Relaxed structures: F-43m GaN(111)A on P63/mmc MoS2(0001)

4 cells of GaN(111)A on 4 of MoS2(0001), with [01-1] along [11-20]; the film is strained by −0.1% and −0.1% in the plane and +0.1% along its normal. The learned potential PET-MAD placed the film on the substrate, for up to three pairs of terminations. DFT then relaxed up to 6 Å on each side of the interface, with the rest of the substrate held and the rest of the film rigid, and the same atoms of each slab alone.

The interface (36 Ga, 16 Mo, 36 N and 32 S atoms), relaxed in r2SCAN+rVV10:
120
Lattice="6.3495 0 0 -3.1748 5.4989 0 0 0 60.48" pbc="T T F"
S 1.586 0.918 7.426
S 4.761 0.918 7.426
S -0.001 3.667 7.426
S 3.174 3.667 7.426
Mo -0.002 1.833 8.982
Mo 3.173 1.833 8.982
Mo -1.59 4.583 8.982
Mo 1.585 4.583 8.982
S 1.585 0.918 10.537
S 4.76 0.918 10.537
S -0.002 3.668 10.537
S 3.173 3.668 10.537
S 0 1.833 13.587
S 3.175 1.833 13.587
S -1.587 4.582 13.587
S 1.587 4.582 13.587
Mo 1.587 0.916 15.143
Mo 4.762 0.916 15.143
Mo 0 3.666 15.143
Mo 3.175 3.666 15.143
S 0 1.833 16.698
S 3.175 1.833 16.698
S -1.587 4.582 16.698
S 1.587 4.582 16.698
S 1.587 0.916 19.788
S 4.762 0.916 19.788
S 0 3.666 19.788
S 3.175 3.666 19.788
Mo 0 1.833 21.344
Mo 3.175 1.833 21.344
Mo -1.587 4.582 21.344
Mo 1.587 4.582 21.344
S 1.587 0.916 22.9
S 4.762 0.916 22.9
S 0 3.666 22.9
S 3.175 3.666 22.9
S -1.578 2.777 25.948
S 0.026 -0.001 25.962
S 1.602 2.754 26.007
S -0.007 5.498 25.951
Mo -0.063 1.812 27.525
Mo 3.265 1.798 27.526
Mo -1.572 4.586 27.513
Mo 1.589 4.666 27.524
S 1.602 2.755 28.877
S 3.212 0.021 29.173
S 6.334 0.022 29.166
S 4.775 2.725 29.178
N 1.598 2.762 30.47
Ga 4.768 0.937 31.605
Ga 1.594 1.044 31.697
Ga 0.099 3.632 31.692
Ga 3.089 3.632 31.694
N -1.581 4.602 32.133
N -0.033 1.831 32.393
N 3.221 1.83 32.394
N 1.593 4.647 32.39
Ga -1.581 4.603 34.222
Ga -0.005 1.847 34.313
Ga 3.193 1.847 34.313
Ga 1.594 4.615 34.311
N 0.024 0.011 34.926
N 3.164 0.01 34.927
N -1.581 2.79 34.927
N 1.594 2.77 34.932
Ga 0.007 0.021 36.879
Ga 3.182 0.021 36.879
Ga -1.581 2.77 36.879
Ga 1.594 2.77 36.879
N 1.594 0.937 37.531
N 4.769 0.937 37.531
N 0.007 3.687 37.531
N 3.182 3.687 37.531
Ga 1.594 0.937 39.479
Ga 4.769 0.937 39.479
Ga 0.007 3.687 39.479
Ga 3.182 3.687 39.479
N 0.007 1.854 40.131
N 3.182 1.854 40.131
N -1.581 4.603 40.131
N 1.594 4.603 40.131
Ga 0.007 1.854 42.078
Ga 3.182 1.854 42.078
Ga -1.581 4.603 42.078
Ga 1.594 4.603 42.078
N 0.007 0.021 42.73
N 3.182 0.021 42.73
N -1.581 2.77 42.73
N 1.594 2.77 42.73
Ga 0.007 0.021 44.678
Ga 3.182 0.021 44.678
Ga -1.581 2.77 44.678
Ga 1.594 2.77 44.678
N 1.594 0.937 45.33
N 4.769 0.937 45.33
N 0.007 3.687 45.33
N 3.182 3.687 45.33
Ga 1.594 0.937 47.277
Ga 4.769 0.937 47.277
Ga 0.007 3.687 47.277
Ga 3.182 3.687 47.277
N 0.007 1.854 47.929
N 3.182 1.854 47.929
N -1.581 4.603 47.929
N 1.594 4.603 47.929
Ga 3.182 1.836 49.881
Ga 0.008 1.856 49.851
Ga -1.562 4.615 49.88
Ga 1.577 4.616 49.88
N 0.008 0.002 50.521
N 3.183 0.023 50.501
N -1.597 2.782 50.521
N 1.612 2.783 50.52
Ga 3.184 0.025 52.522
Ga 0.011 0.275 52.451
Ga -1.359 2.647 52.452
Ga 1.38 2.65 52.453
N 1.625 0.926 53.069
N 4.746 0.924 53.068
N 0.009 3.721 53.071

The strained slab of F-43m GaN(111)A alone (36 Ga and 36 N atoms), relaxed in r2SCAN+rVV10:
72
Lattice="6.3495 0 0 -3.1748 5.4989 0 0 0 35.84" pbc="T T F"
N 1.598 2.773 6.582
Ga 1.597 1.139 7.689
Ga 0.182 3.592 7.689
Ga 3.013 3.592 7.69
N -1.577 4.606 8.124
Ga 4.772 0.941 8.294
N -0.01 1.847 8.594
N 3.204 1.847 8.594
N 1.597 4.63 8.595
Ga -1.578 4.608 10.277
Ga 0.015 1.862 10.512
Ga 3.178 1.862 10.512
Ga 1.597 4.601 10.512
N 0.038 0.009 11.093
N 3.155 0.009 11.093
N -1.578 2.809 11.093
N 1.597 2.775 11.126
Ga 0.008 0.027 13.049
Ga 3.183 0.027 13.049
Ga -1.579 2.776 13.049
Ga 1.596 2.776 13.049
N 1.596 0.943 13.701
N 4.771 0.943 13.701
N 0.008 3.693 13.701
N 3.183 3.693 13.701
Ga 1.596 0.943 15.648
Ga 4.771 0.943 15.648
Ga 0.008 3.693 15.648
Ga 3.183 3.693 15.648
N 0.008 1.86 16.3
N 3.183 1.86 16.3
N -1.579 4.609 16.3
N 1.596 4.609 16.3
Ga 0.008 1.86 18.248
Ga 3.183 1.86 18.248
Ga -1.579 4.609 18.248
Ga 1.596 4.609 18.248
N 0.008 0.027 18.9
N 3.183 0.027 18.9
N -1.579 2.776 18.9
N 1.596 2.776 18.9
Ga 0.008 0.027 20.847
Ga 3.183 0.027 20.847
Ga -1.579 2.776 20.847
Ga 1.596 2.776 20.847
N 1.596 0.943 21.499
N 4.771 0.943 21.499
N 0.008 3.693 21.499
N 3.183 3.693 21.499
Ga 1.596 0.943 23.447
Ga 4.771 0.943 23.447
Ga 0.008 3.693 23.447
Ga 3.183 3.693 23.447
N 0.008 1.86 24.099
N 3.183 1.86 24.099
N -1.579 4.609 24.099
N 1.596 4.609 24.099
Ga 0.01 1.862 26.021
Ga -1.56 4.621 26.05
Ga 1.579 4.622 26.049
Ga 3.184 1.842 26.05
N 0.009 0.008 26.69
N 3.184 0.029 26.671
N -1.595 2.788 26.691
N 1.613 2.789 26.69
Ga 0.013 0.281 28.621
Ga -1.358 2.653 28.621
Ga 1.382 2.655 28.622
Ga 3.186 0.031 28.692
N 1.627 0.932 29.238
N 4.748 0.93 29.238
N 0.011 3.727 29.24

The interface (36 Ga, 16 Mo, 36 N and 32 S atoms), relaxed in r2SCAN+rVV10:
120
Lattice="6.3495 0 0 -3.1748 5.4989 0 0 0 60.48" pbc="T T F"
S 1.586 0.918 6.596
S 4.761 0.918 6.596
S -0.001 3.667 6.596
S 3.174 3.667 6.596
Mo -0.002 1.833 8.152
Mo 3.173 1.833 8.152
Mo -1.59 4.583 8.152
Mo 1.585 4.583 8.152
S 1.585 0.918 9.708
S 4.76 0.918 9.708
S -0.002 3.668 9.708
S 3.173 3.668 9.708
S 0 1.833 12.757
S 3.175 1.833 12.757
S -1.587 4.582 12.757
S 1.587 4.582 12.757
Mo 1.587 0.916 14.313
Mo 4.762 0.916 14.313
Mo 0 3.666 14.313
Mo 3.175 3.666 14.313
S 0 1.833 15.869
S 3.175 1.833 15.869
S -1.587 4.582 15.869
S 1.587 4.582 15.869
S 1.587 0.916 18.959
S 4.762 0.916 18.959
S 0 3.666 18.959
S 3.175 3.666 18.959
Mo 0 1.833 20.514
Mo 3.175 1.833 20.514
Mo -1.587 4.582 20.514
Mo 1.587 4.582 20.514
S 1.587 0.916 22.07
S 4.762 0.916 22.07
S 0 3.666 22.07
S 3.175 3.666 22.07
S 0.01 1.828 25.123
S 3.186 1.829 25.123
S -1.577 4.577 25.123
S 1.597 4.578 25.099
Mo 1.599 0.911 26.675
Mo 4.773 0.882 26.671
Mo 0.036 3.675 26.671
Mo 3.159 3.676 26.671
S 0.005 1.831 28.203
S 3.192 1.832 28.202
S -1.577 4.569 28.202
S 1.597 4.578 28.261
Ga 0.048 1.803 30.793
Ga 3.153 1.8 30.795
Ga -1.572 4.614 30.795
N -1.574 2.739 31.179
N 1.601 2.739 31.18
N -3.161 5.488 31.179
N 0.017 5.487 31.178
Ga 1.601 2.754 33.114
Ga 0.028 5.48 33.112
Ga 3.175 5.481 33.114
Ga -1.574 2.739 33.202
N 1.601 0.906 33.801
N 4.776 0.904 33.788
N 0.015 3.656 33.788
N 3.186 3.656 33.788
Ga 1.601 0.906 35.736
Ga 4.776 0.906 35.736
Ga 0.014 3.655 35.736
Ga 3.188 3.655 35.736
N 0.014 1.823 36.388
N 3.188 1.823 36.388
N -1.574 4.572 36.388
N 1.601 4.572 36.388
Ga 0.014 1.823 38.335
Ga 3.188 1.823 38.335
Ga -1.574 4.572 38.335
Ga 1.601 4.572 38.335
N -1.574 2.739 38.987
N 1.601 2.739 38.987
N -3.161 5.488 38.987
N 0.014 5.488 38.987
Ga -1.574 2.739 40.935
Ga 1.601 2.739 40.935
Ga -3.161 5.488 40.935
Ga 0.014 5.488 40.935
N 1.601 0.906 41.587
N 4.776 0.906 41.587
N 0.014 3.655 41.587
N 3.188 3.655 41.587
Ga 1.601 0.906 43.535
Ga 4.776 0.906 43.535
Ga 0.014 3.655 43.535
Ga 3.188 3.655 43.535
N 0.014 1.823 44.186
N 3.188 1.823 44.186
N -1.574 4.572 44.186
N 1.601 4.572 44.186
Ga 0.014 1.823 46.134
Ga 3.188 1.823 46.134
Ga -1.574 4.572 46.134
Ga 1.601 4.572 46.134
N -1.574 2.739 46.786
N 1.601 2.739 46.786
N -3.161 5.488 46.786
N 0.014 5.488 46.786
Ga -1.577 2.744 48.754
Ga 1.608 2.743 48.754
Ga -3.16 5.485 48.754
Ga 0.016 5.49 48.754
N 1.596 0.911 49.354
N 4.784 0.912 49.355
N 0.015 3.65 49.354
N 3.19 3.658 49.355
Ga 1.63 0.891 51.359
Ga 4.752 0.892 51.361
Ga 0.015 3.689 51.358
Ga 3.19 3.655 51.42
N 3.19 1.823 51.828
N -1.575 4.572 51.828
N 1.605 4.572 51.828
N 0.017 1.824 51.953
Ga 0.025 1.852 53.882

The strained slab of F-43m GaN(111)A alone (36 Ga and 36 N atoms), relaxed in r2SCAN+rVV10:
72
Lattice="6.3495 0 0 -3.1748 5.4989 0 0 0 38.4" pbc="T T F"
Ga 0.067 1.79 7.697
Ga 3.139 1.789 7.697
Ga -1.57 4.63 7.698
N -1.572 2.737 7.976
N 1.603 2.764 7.985
N 0.042 5.471 7.985
N 3.167 5.472 7.985
Ga 1.602 2.753 9.934
Ga 0.029 5.479 9.934
Ga 3.176 5.479 9.935
Ga -1.572 2.737 10.036
N 1.602 0.904 10.63
N 4.777 0.902 10.61
N 0.017 3.655 10.61
N 3.188 3.655 10.609
Ga 1.602 0.905 12.562
Ga 4.777 0.905 12.562
Ga 0.014 3.655 12.562
Ga 3.189 3.655 12.562
N 0.014 1.822 13.214
N 3.189 1.822 13.214
N -1.573 4.571 13.214
N 1.602 4.571 13.214
Ga 0.014 1.822 15.162
Ga 3.189 1.822 15.162
Ga -1.573 4.571 15.162
Ga 1.602 4.571 15.162
N -1.573 2.738 15.813
N 1.602 2.738 15.813
N -3.16 5.488 15.813
N 0.014 5.488 15.813
Ga -1.573 2.738 17.761
Ga 1.602 2.738 17.761
Ga -3.16 5.488 17.761
Ga 0.014 5.488 17.761
N 1.602 0.905 18.413
N 4.777 0.905 18.413
N 0.014 3.655 18.413
N 3.189 3.655 18.413
Ga 1.602 0.905 20.36
Ga 4.777 0.905 20.36
Ga 0.014 3.655 20.36
Ga 3.189 3.655 20.36
N 0.014 1.822 21.012
N 3.189 1.822 21.012
N -1.573 4.571 21.012
N 1.602 4.571 21.012
Ga 0.014 1.822 22.96
Ga 3.189 1.822 22.96
Ga -1.573 4.571 22.96
Ga 1.602 4.571 22.96
N -1.573 2.738 23.612
N 1.602 2.738 23.612
N -3.16 5.488 23.612
N 0.014 5.488 23.612
Ga -1.576 2.743 25.58
Ga 1.608 2.743 25.58
Ga -3.159 5.484 25.58
Ga 0.016 5.49 25.58
N 1.597 0.911 26.18
N 4.785 0.912 26.181
N 0.016 3.649 26.18
N 3.19 3.657 26.182
Ga 1.631 0.891 28.185
Ga 4.753 0.891 28.187
Ga 0.016 3.688 28.184
Ga 3.191 3.654 28.246
N 3.191 1.822 28.654
N -1.574 4.571 28.654
N 1.606 4.571 28.654
N 0.018 1.823 28.779
Ga 0.026 1.851 30.708
